Relaxed structures: Fm-3m NaCl(110) on Pmn21 Ag3PS4(100)

6 cells of NaCl(110) on 3 of Ag3PS4(100), with [1-1-2] along [010]; the film is strained by +1.2% and +0.8% in the plane and −0.7% along its normal. The learned potential PET-MAD placed the film on the substrate, for up to three pairs of terminations. DFT then relaxed up to 6 Å on each side of the interface, with the rest of the substrate held and the rest of the film rigid, and the same atoms of each slab alone.

The interface (54 Ag, 60 Cl, 60 Na, 18 P and 72 S atoms), relaxed in r2SCAN+rVV10:
264
Lattice="0 6.8547 0 -19.4661 0 0 0 0 56" pbc="T T F"
S -17.16 4.721 7.077
S -10.672 4.721 7.077
S -4.183 4.721 7.077
Ag -16.828 2.482 7.691
Ag -10.339 2.482 7.691
Ag -3.85 2.482 7.691
S -14.209 5.432 8.409
S -7.72 5.432 8.409
S -1.231 5.432 8.409
P -16.23 5.496 8.7
P -9.741 5.496 8.7
P -3.252 5.496 8.7
S -17.081 0.536 8.958
S -10.592 0.536 8.958
S -4.103 0.536 8.958
Ag -13.18 0.552 9.378
Ag -6.692 0.552 9.378
Ag -0.203 0.552 9.378
Ag -15.918 2.122 10.541
Ag -9.43 2.122 10.541
Ag -2.941 2.122 10.541
S -16.779 4.559 10.482
S -10.29 4.559 10.482
S -3.801 4.559 10.482
Ag -19.328 4.883 10.65
Ag -12.839 4.883 10.65
Ag -6.35 4.883 10.65
S -13.479 2.406 10.965
S -6.99 2.406 10.965
S -0.501 2.406 10.965
P -19.299 1.339 12.619
S -17.26 1.321 12.619
P -12.811 1.339 12.619
S -10.771 1.321 12.619
P -6.322 1.339 12.619
S -4.282 1.321 12.619
Ag -16.243 5.852 12.619
Ag -9.754 5.852 12.619
Ag -3.265 5.852 12.619
S -13.677 6.331 12.619
S -7.188 6.331 12.619
S -0.699 6.331 12.619
S -13.446 2.363 14.294
S -6.957 2.363 14.294
S -0.468 2.363 14.294
Ag -19.129 4.81 14.305
Ag -12.64 4.81 14.305
Ag -6.152 4.81 14.305
Ag -15.885 2.045 14.71
Ag -9.396 2.045 14.71
Ag -2.907 2.045 14.71
S -16.69 4.492 14.722
S -10.201 4.492 14.722
S -3.712 4.492 14.722
S -16.921 0.523 16.397
S -10.432 0.523 16.397
S -3.943 0.523 16.397
Ag -12.999 1.003 16.397
Ag -6.51 1.003 16.397
Ag -0.021 1.003 16.397
P -16.055 5.516 16.397
S -14.015 5.534 16.397
P -9.566 5.516 16.397
S -7.527 5.534 16.397
P -3.078 5.516 16.397
S -1.038 5.534 16.397
Ag -15.885 2.045 18.084
Ag -9.396 2.045 18.084
Ag -2.907 2.045 18.084
S -16.69 4.492 18.072
S -10.201 4.492 18.072
S -3.712 4.492 18.072
S -13.446 2.363 18.501
S -6.957 2.363 18.501
S -0.468 2.363 18.501
Ag -19.129 4.81 18.489
Ag -12.64 4.81 18.489
Ag -6.152 4.81 18.489
P -19.299 1.339 20.176
S -17.26 1.321 20.176
P -12.811 1.339 20.176
S -10.771 1.321 20.176
P -6.322 1.339 20.176
S -4.282 1.321 20.176
Ag -16.243 5.852 20.176
Ag -9.754 5.852 20.176
Ag -3.265 5.852 20.176
S -13.677 6.331 20.176
S -7.188 6.331 20.176
S -0.699 6.331 20.176
S -13.446 2.363 21.851
S -6.957 2.363 21.851
S -0.468 2.363 21.851
Ag -19.129 4.81 21.862
Ag -12.64 4.81 21.862
Ag -6.152 4.81 21.862
Ag -15.885 2.045 22.267
Ag -9.396 2.045 22.267
Ag -2.907 2.045 22.267
S -16.69 4.492 22.279
S -10.201 4.492 22.279
S -3.712 4.492 22.279
Ag -19.347 0.826 23.812
Ag -13.048 0.914 23.914
Ag -6.37 0.879 23.876
S -7.518 5.516 23.94
P -3.069 5.534 23.948
S -16.812 0.524 24.043
S -3.819 0.602 24.041
S -13.995 5.425 24.008
S -1.038 5.426 23.957
P -16.038 5.462 23.974
P -9.558 5.512 23.963
S -10.424 0.556 24.059
Ag -9.046 2.175 25.338
S -16.73 4.393 25.613
S -3.864 4.594 25.615
S -6.615 2.624 25.704
S -10.15 4.534 25.685
Ag -15.994 1.968 26.045
S -0.575 2.058 25.958
S -13.426 2.247 26.031
Ag -3.079 2.222 26.045
Ag -19.174 4.438 26.005
Ag -12.63 4.698 26.17
Ag -6.277 5.41 26.226
Ag -10.025 6.743 26.996
Ag -3.579 6.495 27.238
Ag -16.176 6.201 27.251
S -0.964 6.019 27.465
P -0.093 1.048 27.712
P -6.454 1.99 27.658
S -7.467 0.182 27.845
S -13.751 6.23 27.786
P -13.101 1.375 27.898
S -17.56 1.169 28.086
S -4.452 1.732 28.217
S -11.161 1.463 28.487
S -7.27 3.477 28.76
Ag -0.817 4.234 29.021
Ag -5.737 5.521 29.006
S -14.317 2.371 29.181
S -1.067 1.831 29.302
Ag -13.101 4.578 29.529
Na -3.2 1.562 31.248
Cl -11.244 4.017 31.281
Cl -4.774 6.047 31.263
Na -12.826 1.561 31.384
Cl -14.443 6.102 31.442
Na -9.661 6.198 31.396
Na -19.254 6.613 31.431
Cl -8.077 1.425 31.509
Na -6.532 3.595 31.486
Na -16.03 3.922 31.524
Cl -1.392 4.321 31.546
Cl -17.599 1.821 31.573
Cl -4.719 2.719 33.24
Na -6.397 0.401 33.285
Na -16.033 0.542 33.316
Cl -11.25 0.481 33.317
Cl -1.558 0.658 33.287
Na -9.646 2.731 33.27
Cl -14.379 2.774 33.349
Na -19.303 2.914 33.318
Cl -8.014 4.977 33.283
Na -12.831 5.053 33.339
Na -3.144 5.119 33.342
Cl -17.69 5.193 33.309
Na -12.841 1.641 35.31
Cl -7.977 1.625 35.291
Cl -17.711 1.687 35.315
Na -3.111 1.68 35.288
Cl -11.202 3.923 35.274
Na -6.373 3.895 35.273
Na -16.089 3.953 35.272
Cl -1.506 3.983 35.297
Cl -14.454 6.219 35.304
Na -9.599 6.21 35.275
Cl -4.76 6.207 35.258
Na -19.335 6.275 35.255
Na -16.091 0.514 37.239
Cl -11.224 0.514 37.239
Na -6.358 0.514 37.239
Cl -1.491 0.514 37.239
Na -19.335 2.799 37.239
Cl -14.468 2.799 37.239
Na -9.602 2.799 37.239
Cl -4.735 2.799 37.239
Cl -17.713 5.084 37.239
Na -12.846 5.084 37.239
Cl -7.98 5.084 37.239
Na -3.113 5.084 37.239
Cl -17.713 1.656 39.188
Na -12.846 1.656 39.188
Cl -7.98 1.656 39.188
Na -3.113 1.656 39.188
Na -16.091 3.941 39.188
Cl -11.224 3.941 39.188
Na -6.358 3.941 39.188
Cl -1.491 3.941 39.188
Na -19.335 6.226 39.188
Cl -14.468 6.226 39.188
Na -9.602 6.226 39.188
Cl -4.735 6.226 39.188
Na -16.091 0.514 41.137
Cl -11.224 0.514 41.137
Na -6.358 0.514 41.137
Cl -1.491 0.514 41.137
Na -19.335 2.799 41.137
Cl -14.468 2.799 41.137
Na -9.602 2.799 41.137
Cl -4.735 2.799 41.137
Cl -17.713 5.084 41.137
Na -12.846 5.084 41.137
Cl -7.98 5.084 41.137
Na -3.113 5.084 41.137
Cl -17.713 1.656 43.085
Na -12.846 1.656 43.085
Cl -7.98 1.656 43.085
Na -3.113 1.656 43.085
Na -16.091 3.941 43.085
Cl -11.224 3.941 43.085
Na -6.358 3.941 43.085
Cl -1.491 3.941 43.085
Na -19.335 6.226 43.085
Cl -14.468 6.226 43.085
Na -9.602 6.226 43.085
Cl -4.735 6.226 43.085
Na -16.095 0.515 45.003
Cl -11.223 0.514 45.049
Na -6.362 0.515 45.003
Cl -1.49 0.514 45.049
Na -19.339 2.8 45.003
Cl -14.468 2.799 45.049
Na -9.606 2.8 45.003
Cl -4.735 2.799 45.049
Cl -17.712 5.084 45.049
Na -12.85 5.085 45.003
Cl -7.979 5.084 45.049
Na -3.117 5.085 45.003
Cl -17.714 1.659 46.966
Cl -7.981 1.659 46.966
Cl -11.225 3.944 46.966
Cl -1.492 3.944 46.966
Cl -14.469 6.229 46.966
Cl -4.736 6.229 46.966
Na -12.842 1.66 47.057
Na -3.11 1.66 47.057
Na -16.087 3.944 47.057
Na -6.354 3.944 47.057
Na -19.331 6.229 47.057
Na -9.598 6.229 47.057
Na -16.093 0.518 48.757
Na -6.36 0.518 48.757
Na -19.337 2.803 48.757
Na -9.604 2.803 48.757
Na -12.849 5.088 48.757
Na -3.116 5.088 48.757
Cl -11.223 0.514 48.951
Cl -1.49 0.514 48.951
Cl -14.467 2.799 48.951
Cl -4.734 2.799 48.951
Cl -17.712 5.084 48.951
Cl -7.979 5.084 48.951

The strained slab of Fm-3m NaCl(110) alone (60 Cl and 60 Na atoms), relaxed in r2SCAN+rVV10:
120
Lattice="0 6.8547 0 -19.4661 0 0 0 0 30.72" pbc="T T F"
Cl -17.715 1.654 6.577
Cl -7.977 1.654 6.571
Cl -11.218 3.937 6.568
Cl -1.49 3.938 6.57
Cl -14.468 6.221 6.568
Cl -4.735 6.22 6.568
Na -12.846 1.654 6.757
Na -3.116 1.652 6.758
Na -16.096 3.937 6.766
Na -6.361 3.941 6.761
Na -19.338 6.224 6.765
Na -9.601 6.226 6.763
Na -16.088 0.511 8.461
Na -6.354 0.512 8.461
Na -19.341 2.8 8.466
Na -9.6 2.795 8.463
Na -12.845 5.077 8.451
Na -3.115 5.08 8.458
Cl -11.223 0.515 8.557
Cl -1.494 0.512 8.558
Cl -14.465 2.797 8.553
Cl -4.735 2.797 8.557
Cl -17.713 5.084 8.56
Cl -7.979 5.083 8.561
Cl -17.71 1.652 10.482
Na -12.843 1.661 10.525
Cl -7.976 1.654 10.481
Na -3.114 1.656 10.523
Na -16.088 3.945 10.527
Cl -11.221 3.941 10.482
Na -6.359 3.941 10.526
Cl -1.484 3.937 10.478
Na -19.333 6.227 10.526
Cl -14.464 6.224 10.48
Na -9.601 6.229 10.524
Cl -4.733 6.223 10.48
Na -16.087 0.514 12.44
Cl -11.221 0.514 12.44
Na -6.354 0.514 12.44
Cl -1.488 0.514 12.44
Na -19.332 2.799 12.44
Cl -14.465 2.799 12.44
Na -9.599 2.799 12.44
Cl -4.732 2.799 12.44
Cl -17.709 5.084 12.44
Na -12.843 5.084 12.44
Cl -7.976 5.084 12.44
Na -3.11 5.084 12.44
Cl -17.709 1.656 14.389
Na -12.843 1.656 14.389
Cl -7.976 1.656 14.389
Na -3.11 1.656 14.389
Na -16.087 3.941 14.389
Cl -11.221 3.941 14.389
Na -6.354 3.941 14.389
Cl -1.488 3.941 14.389
Na -19.332 6.226 14.389
Cl -14.465 6.226 14.389
Na -9.599 6.226 14.389
Cl -4.732 6.226 14.389
Na -16.087 0.514 16.338
Cl -11.221 0.514 16.338
Na -6.354 0.514 16.338
Cl -1.488 0.514 16.338
Na -19.332 2.799 16.338
Cl -14.465 2.799 16.338
Na -9.599 2.799 16.338
Cl -4.732 2.799 16.338
Cl -17.709 5.084 16.338
Na -12.843 5.084 16.338
Cl -7.976 5.084 16.338
Na -3.11 5.084 16.338
Cl -17.709 1.656 18.287
Na -12.843 1.656 18.287
Cl -7.976 1.656 18.287
Na -3.11 1.656 18.287
Na -16.087 3.941 18.287
Cl -11.221 3.941 18.287
Na -6.354 3.941 18.287
Cl -1.488 3.941 18.287
Na -19.332 6.226 18.287
Cl -14.465 6.226 18.287
Na -9.599 6.226 18.287
Cl -4.732 6.226 18.287
Na -16.091 0.515 20.204
Na -6.358 0.515 20.204
Na -19.336 2.8 20.204
Na -9.603 2.8 20.204
Na -12.847 5.085 20.204
Na -3.114 5.085 20.204
Cl -11.22 0.514 20.251
Cl -1.487 0.514 20.251
Cl -14.464 2.799 20.251
Cl -4.731 2.799 20.251
Cl -17.709 5.084 20.251
Cl -7.976 5.084 20.251
Cl -17.71 1.659 22.167
Cl -7.977 1.659 22.167
Cl -11.222 3.944 22.167
Cl -1.489 3.944 22.167
Cl -14.466 6.229 22.167
Cl -4.733 6.229 22.167
Na -12.839 1.66 22.258
Na -3.106 1.66 22.258
Na -16.084 3.945 22.258
Na -6.351 3.945 22.258
Na -19.328 6.23 22.258
Na -9.595 6.23 22.258
Na -16.09 0.518 23.958
Na -6.357 0.518 23.958
Na -19.334 2.803 23.958
Na -9.601 2.803 23.958
Na -12.845 5.088 23.958
Na -3.112 5.088 23.958
Cl -11.22 0.514 24.152
Cl -1.487 0.514 24.152
Cl -14.464 2.799 24.152
Cl -4.731 2.799 24.152
Cl -17.708 5.084 24.152
Cl -7.975 5.084 24.152
